Relaxed structures from a DFT study of CHCCHCHCHC adsorbed on Rh(211)

They can include metastable forms and reference structures, such as a clean host or a free molecule. Learned potentials proposed many of the starting structures, and made any amorphous part.

A slab (C6H4Rh72), relaxed in rev-vdW-DF2 with the first 36 atoms held:
82
Lattice="10.4379 0 0 -2.0876 10.227 0 0 0 25" pbc="T T F"
Rh 9.394 0.852 6
Rh 7.307 2.557 6
Rh 5.219 4.261 6
Rh 3.131 5.966 6
Rh 1.044 7.67 6
Rh -1.044 9.375 6
Rh 3.479 0 6.778
Rh 1.392 1.704 6.778
Rh -0.696 3.409 6.778
Rh 7.654 5.114 6.778
Rh 5.567 6.818 6.778
Rh 3.479 8.523 6.778
Rh 5.915 0.852 7.556
Rh 3.827 2.557 7.556
Rh 1.74 4.261 7.556
Rh -0.348 5.966 7.556
Rh 8.002 7.67 7.556
Rh 5.915 9.375 7.556
Rh 0 0 8.334
Rh 8.35 1.704 8.334
Rh 6.263 3.409 8.334
Rh 4.175 5.114 8.334
Rh 2.088 6.818 8.334
Rh 0 8.523 8.334
Rh 2.436 0.852 9.112
Rh 0.348 2.557 9.112
Rh 8.698 4.261 9.112
Rh 6.611 5.966 9.112
Rh 4.523 7.67 9.112
Rh 2.436 9.375 9.112
Rh 6.959 0 9.89
Rh 4.871 1.704 9.89
Rh 2.783 3.409 9.89
Rh 0.696 5.114 9.89
Rh -1.392 6.818 9.89
Rh 6.959 8.523 9.89
Rh 9.39 0.844 10.647
Rh 7.297 2.534 10.647
Rh 5.218 4.245 10.642
Rh 3.112 5.961 10.633
Rh 1.025 7.657 10.645
Rh -1.047 9.371 10.644
Rh 1.375 1.682 11.401
Rh 9.714 3.375 11.421
Rh 7.621 5.083 11.427
Rh 5.562 6.814 11.397
Rh 3.467 8.491 11.418
Rh 1.38 10.202 11.412
Rh 5.913 0.841 12.176
Rh 3.817 2.55 12.184
Rh 1.745 4.256 12.189
Rh -0.358 5.963 12.178
Rh 7.997 7.68 12.171
Rh 5.921 9.373 12.18
Rh 4.149 5.072 12.93
Rh 10.434 0.008 13.032
Rh 2.058 6.829 13.001
Rh -0.01 8.526 13.029
Rh 8.385 1.724 13.132
Rh 6.288 3.406 13.095
Rh 2.408 0.843 13.695
Rh 0.413 2.567 13.725
Rh 8.743 4.295 13.741
Rh 2.432 9.327 13.718
Rh 6.634 5.957 13.822
Rh 4.49 7.637 13.802
Rh 0.69 5.108 14.42
Rh 9.028 6.808 14.422
Rh 6.971 8.529 14.428
Rh 4.863 10.202 14.438
Rh 4.77 1.573 14.483
Rh 2.83 3.465 14.541
C 4.833 5.842 14.643
C 7.627 1.881 15.022
C 6.474 2.741 14.994
C 4.097 5.08 15.621
H 8.3 1.865 15.895
C 5.507 2.887 16.042
C 4.379 3.791 16.184
H 3.336 5.658 16.162
H 5.693 2.28 16.94
H 3.804 3.586 17.093

A slab (C6H4Rh72), relaxed in rev-vdW-DF2 with the first 36 atoms held:
82
Lattice="10.4379 0 0 -2.0876 10.227 0 0 0 25" pbc="T T F"
Rh 9.394 0.852 6
Rh 7.307 2.557 6
Rh 5.219 4.261 6
Rh 3.131 5.966 6
Rh 1.044 7.67 6
Rh -1.044 9.375 6
Rh 3.479 0 6.778
Rh 1.392 1.704 6.778
Rh -0.696 3.409 6.778
Rh 7.654 5.114 6.778
Rh 5.567 6.818 6.778
Rh 3.479 8.523 6.778
Rh 5.915 0.852 7.556
Rh 3.827 2.557 7.556
Rh 1.74 4.261 7.556
Rh -0.348 5.966 7.556
Rh 8.002 7.67 7.556
Rh 5.915 9.375 7.556
Rh 0 0 8.334
Rh 8.35 1.704 8.334
Rh 6.263 3.409 8.334
Rh 4.175 5.114 8.334
Rh 2.088 6.818 8.334
Rh 0 8.523 8.334
Rh 2.436 0.852 9.112
Rh 0.348 2.557 9.112
Rh 8.698 4.261 9.112
Rh 6.611 5.966 9.112
Rh 4.523 7.67 9.112
Rh 2.436 9.375 9.112
Rh 6.959 0 9.89
Rh 4.871 1.704 9.89
Rh 2.783 3.409 9.89
Rh 0.696 5.114 9.89
Rh -1.392 6.818 9.89
Rh 6.959 8.523 9.89
Rh 9.366 0.849 10.619
Rh 7.287 2.542 10.646
Rh 5.22 4.264 10.629
Rh 3.119 5.953 10.648
Rh 1.025 7.654 10.668
Rh -1.047 9.357 10.651
Rh 1.383 1.687 11.392
Rh 9.723 3.384 11.399
Rh 7.641 5.095 11.404
Rh 5.549 6.795 11.402
Rh 3.451 8.487 11.414
Rh 1.363 10.195 11.431
Rh 5.913 0.847 12.178
Rh 3.838 2.565 12.159
Rh 1.744 4.259 12.165
Rh -0.356 5.979 12.189
Rh 7.997 7.645 12.189
Rh 5.933 9.36 12.189
Rh 8.364 1.701 13.011
Rh 6.247 3.399 13.012
Rh 4.168 5.113 13.014
Rh 8.324 10.217 12.959
Rh 2.121 6.835 13.121
Rh -0.002 8.53 13.387
Rh 0.329 2.569 13.699
Rh 8.668 4.193 13.69
Rh 6.564 5.93 13.688
Rh 4.572 7.679 13.719
Rh 2.522 9.399 13.739
Rh 2.441 0.905 13.825
Rh 4.854 1.687 14.418
Rh 2.765 3.388 14.408
Rh 0.684 5.045 14.408
Rh 4.886 10.221 14.417
Rh 8.914 6.593 14.537
Rh 6.984 8.517 14.506
C -0.983 9.893 14.544
C 1.53 6.821 15.069
C 0.296 7.523 15.164
C -1.864 9.61 15.648
H 2.255 6.801 15.895
H 10.158 0.235 16.121
C -0.638 7.505 16.255
C 8.681 8.388 16.379
H -0.444 6.82 17.087
H 8.04 8.255 17.254

A slab (C6H4Rh72), relaxed in rev-vdW-DF2 with the first 36 atoms held:
82
Lattice="10.4379 0 0 -2.0876 10.227 0 0 0 25" pbc="T T F"
Rh 9.394 0.852 6
Rh 7.307 2.557 6
Rh 5.219 4.261 6
Rh 3.131 5.966 6
Rh 1.044 7.67 6
Rh -1.044 9.375 6
Rh 3.479 0 6.778
Rh 1.392 1.704 6.778
Rh -0.696 3.409 6.778
Rh 7.654 5.114 6.778
Rh 5.567 6.818 6.778
Rh 3.479 8.523 6.778
Rh 5.915 0.852 7.556
Rh 3.827 2.557 7.556
Rh 1.74 4.261 7.556
Rh -0.348 5.966 7.556
Rh 8.002 7.67 7.556
Rh 5.915 9.375 7.556
Rh 0 0 8.334
Rh 8.35 1.704 8.334
Rh 6.263 3.409 8.334
Rh 4.175 5.114 8.334
Rh 2.088 6.818 8.334
Rh 0 8.523 8.334
Rh 2.436 0.852 9.112
Rh 0.348 2.557 9.112
Rh 8.698 4.261 9.112
Rh 6.611 5.966 9.112
Rh 4.523 7.67 9.112
Rh 2.436 9.375 9.112
Rh 6.959 0 9.89
Rh 4.871 1.704 9.89
Rh 2.783 3.409 9.89
Rh 0.696 5.114 9.89
Rh -1.392 6.818 9.89
Rh 6.959 8.523 9.89
Rh 9.394 0.847 10.641
Rh 7.299 2.543 10.635
Rh 5.208 4.252 10.636
Rh -1.049 9.365 10.649
Rh 3.116 5.958 10.66
Rh 1.036 7.654 10.663
Rh 1.372 1.68 11.403
Rh 9.719 3.393 11.405
Rh 7.619 5.093 11.416
Rh 5.547 6.789 11.41
Rh 3.461 8.497 11.411
Rh 1.37 10.197 11.404
Rh 5.91 0.851 12.171
Rh 3.804 2.543 12.152
Rh 1.731 4.251 12.179
Rh -0.346 5.97 12.175
Rh 7.981 7.638 12.187
Rh 5.921 9.378 12.166
Rh 8.343 1.707 13.019
Rh 6.24 3.416 12.998
Rh 0.006 8.51 13.037
Rh -2.082 10.222 13.034
Rh 4.154 5.107 13.121
Rh 2.109 6.805 13.18
Rh 2.418 0.831 13.711
Rh 0.307 2.506 13.682
Rh 8.672 4.236 13.697
Rh 2.413 9.39 13.694
Rh 4.571 7.761 13.752
Rh 6.625 5.972 13.926
Rh 6.925 0.025 14.415
Rh 4.855 1.718 14.434
Rh 0.609 5.017 14.445
Rh -1.372 6.779 14.423
Rh 6.994 8.561 14.417
Rh 2.785 3.359 14.527
C 4.963 3.788 14.603
C 3.211 5.982 14.803
C 5.763 4.627 15.491
C 2.293 5.124 15.488
C 4.26 6.72 15.532
C 5.503 5.994 15.835
H 6.546 4.117 16.066
H 3.922 7.407 16.322
H 2.249 5.132 16.591
H 6.112 6.415 16.641

A slab (C6H4Rh72), relaxed in rev-vdW-DF2 with the first 36 atoms held:
82
Lattice="10.4379 0 0 -2.0876 10.227 0 0 0 25" pbc="T T F"
Rh 9.394 0.852 6
Rh 7.307 2.557 6
Rh 5.219 4.261 6
Rh 3.131 5.966 6
Rh 1.044 7.67 6
Rh -1.044 9.375 6
Rh 3.479 0 6.778
Rh 1.392 1.704 6.778
Rh -0.696 3.409 6.778
Rh 7.654 5.114 6.778
Rh 5.567 6.818 6.778
Rh 3.479 8.523 6.778
Rh 5.915 0.852 7.556
Rh 3.827 2.557 7.556
Rh 1.74 4.261 7.556
Rh -0.348 5.966 7.556
Rh 8.002 7.67 7.556
Rh 5.915 9.375 7.556
Rh 0 0 8.334
Rh 8.35 1.704 8.334
Rh 6.263 3.409 8.334
Rh 4.175 5.114 8.334
Rh 2.088 6.818 8.334
Rh 0 8.523 8.334
Rh 2.436 0.852 9.112
Rh 0.348 2.557 9.112
Rh 8.698 4.261 9.112
Rh 6.611 5.966 9.112
Rh 4.523 7.67 9.112
Rh 2.436 9.375 9.112
Rh 6.959 0 9.89
Rh 4.871 1.704 9.89
Rh 2.783 3.409 9.89
Rh 0.696 5.114 9.89
Rh -1.392 6.818 9.89
Rh 6.959 8.523 9.89
Rh 9.396 0.831 10.635
Rh 5.211 4.244 10.65
Rh 3.101 5.966 10.615
Rh 1.035 7.667 10.64
Rh -1.039 9.37 10.632
Rh 7.293 2.543 10.657
Rh 1.379 1.682 11.406
Rh 9.719 3.389 11.409
Rh 7.631 5.085 11.44
Rh 5.556 6.799 11.395
Rh 3.463 8.5 11.398
Rh 1.379 10.207 11.403
Rh 5.906 0.859 12.193
Rh 3.829 2.53 12.185
Rh 1.755 4.256 12.184
Rh -0.359 5.955 12.179
Rh 8.016 7.67 12.166
Rh 5.923 9.386 12.17
Rh 8.391 1.683 13.02
Rh 4.129 5.147 12.968
Rh 2.085 6.823 13.018
Rh -0.011 8.503 13.027
Rh -2.078 10.217 13.015
Rh 6.223 3.429 13.295
Rh 2.416 0.823 13.702
Rh 0.406 2.547 13.711
Rh 4.505 7.718 13.702
Rh 2.413 9.33 13.696
Rh 8.741 4.188 13.845
Rh 6.583 6.012 13.837
Rh 0.697 5.086 14.415
Rh 9.009 6.748 14.412
Rh 6.934 8.501 14.41
Rh 4.871 10.178 14.428
Rh 2.81 3.399 14.466
C 5.25 4.737 14.533
Rh 4.789 1.512 14.557
C 8.181 2.412 14.918
C 6.787 2.578 15.064
C 4.423 4.34 15.648
H 8.825 2.126 15.763
C 5.91 2.376 16.175
H 3.915 5.138 16.205
C 4.684 3.096 16.333
H 6.239 1.724 16.992
H 4.087 2.87 17.219

A slab (C6H4Rh72), relaxed in rev-vdW-DF2 with the first 36 atoms held:
82
Lattice="10.4379 0 0 -2.0876 10.227 0 0 0 25" pbc="T T F"
Rh 9.394 0.852 6
Rh 7.307 2.557 6
Rh 5.219 4.261 6
Rh 3.131 5.966 6
Rh 1.044 7.67 6
Rh -1.044 9.375 6
Rh 3.479 0 6.778
Rh 1.392 1.704 6.778
Rh -0.696 3.409 6.778
Rh 7.654 5.114 6.778
Rh 5.567 6.818 6.778
Rh 3.479 8.523 6.778
Rh 5.915 0.852 7.556
Rh 3.827 2.557 7.556
Rh 1.74 4.261 7.556
Rh -0.348 5.966 7.556
Rh 8.002 7.67 7.556
Rh 5.915 9.375 7.556
Rh 0 0 8.334
Rh 8.35 1.704 8.334
Rh 6.263 3.409 8.334
Rh 4.175 5.114 8.334
Rh 2.088 6.818 8.334
Rh 0 8.523 8.334
Rh 2.436 0.852 9.112
Rh 0.348 2.557 9.112
Rh 8.698 4.261 9.112
Rh 6.611 5.966 9.112
Rh 4.523 7.67 9.112
Rh 2.436 9.375 9.112
Rh 6.959 0 9.89
Rh 4.871 1.704 9.89
Rh 2.783 3.409 9.89
Rh 0.696 5.114 9.89
Rh -1.392 6.818 9.89
Rh 6.959 8.523 9.89
Rh 9.392 0.832 10.649
Rh 7.318 2.53 10.619
Rh 5.212 4.255 10.635
Rh 3.117 5.962 10.645
Rh -1.043 9.372 10.638
Rh 1.04 7.665 10.651
Rh 1.368 1.68 11.399
Rh 9.729 3.391 11.407
Rh 7.641 5.094 11.421
Rh 5.548 6.795 11.429
Rh 3.462 8.504 11.405
Rh 1.367 10.21 11.406
Rh 5.899 0.859 12.171
Rh 3.798 2.553 12.172
Rh 1.745 4.258 12.181
Rh -0.363 5.958 12.181
Rh 8.005 7.677 12.171
Rh 5.906 9.389 12.197
Rh 8.335 1.698 13.035
Rh 6.246 3.403 12.974
Rh 2.094 6.813 13.038
Rh -0.004 8.517 13.041
Rh 8.348 10.212 13.018
Rh 4.16 5.118 13.129
Rh 2.396 0.834 13.707
Rh 4.496 7.718 13.727
Rh 2.428 9.371 13.703
Rh 0.361 2.536 13.779
Rh 6.599 5.956 13.842
Rh 8.698 4.244 13.865
Rh 0.714 5.134 14.411
Rh 9.01 6.8 14.417
Rh 6.92 8.485 14.418
Rh 6.924 0.048 14.485
Rh 4.787 1.643 14.48
Rh 2.715 3.358 14.455
C 5.492 4.417 14.496
C 8.228 2.439 14.946
C 9.517 2.863 15.284
C 5.166 3.59 15.632
C 7.193 1.858 15.798
C 5.884 2.425 16.12
H -0.589 3.081 16.308
H 4.409 3.98 16.332
H 7.615 1.303 16.655
H 5.478 2.037 17.061
